Relaxed point defects in OPbY2 (I-42d)

Each is one defect in a periodic cell, named by the atoms that it adds and removes. Nearby atoms may have rearranged, and its site needn't be the most stable one. Unless it was free, the lattice is the bulk crystal's, which may come from another functional.

One Y vacancy (O16Pb16Y31), relaxed in r2SCAN:
63
Lattice="6.9458 6.9458 -7.9279 6.9458 6.9458 7.9279 6.9458 -6.9458 7.9279" pbc="T T T"
Y 8.798 4.553 -5.09
O 10.313 3.448 -3.93
Pb 7.059 6.913 -3.841
Y 9.539 8.61 -3.018
Y 11.396 5.067 -2.798
O 10.466 6.887 -1.895
Pb 6.783 3.539 -1.785
Y 8.646 5.988 -0.955
Y 12.207 7.952 -1.021
Y 12.258 1.13 -0.899
Pb 3.905 3.431 -0.325
Pb 10.401 10.332 -0.054
O 13.717 13.682 -0.066
Pb 10.339 3.491 -0.009
Y 7.877 1.736 0.991
Y 12.781 5.292 1.019
Y 12.781 12.072 0.963
Y 5.945 5.35 1.128
Pb 10.339 -0.018 1.991
O 7.011 3.551 1.976
O 13.717 3.682 2.048
Pb 10.401 7.032 2.036
O 13.936 10.439 2.015
Pb 3.905 0.042 2.307
Y 8.646 -2.515 2.937
Y 12.258 2.343 2.881
Y 8.806 4.494 2.88
Y 12.207 9.412 3.003
Y 5.354 2.661 3.133
Y 15.427 4.376 3.116
Pb 6.783 -0.066 3.767
O 10.475 3.367 3.891
Pb 13.876 6.929 3.995
Pb 6.987 6.988 3.964
Y 11.396 -1.594 4.78
Y 9.316 1.697 4.818
Y 11.368 5.071 5.026
Y 9.539 8.754 5
Y 16.262 8.722 5.091
Pb 7.059 -3.44 5.823
O 10.313 0.024 5.912
Pb 13.933 3.431 5.946
Pb 6.93 3.49 5.915
O 10.391 6.913 5.985
O 17.421 7.052 6.019
Y 8.481 6.042 6.794
Y 12.3 7.758 6.777
Y 12.073 1.053 6.935
Y 15.751 5.925 7.03
Y 8.798 -1.08 7.072
O 6.99 -0.02 7.895
O 13.815 0.054 7.933
Pb 10.289 3.531 7.905
O 13.957 6.868 7.934
Y 12.89 5.069 8.782
Y 7.921 1.736 8.919
Y 14.855 1.736 8.919
Pb 10.289 -0.058 9.933
O 13.815 3.419 9.905
Y 12.073 2.419 10.903
O 17.412 3.532 11.804
O 10.391 -3.44 11.853
Y 11.368 -1.598 12.812
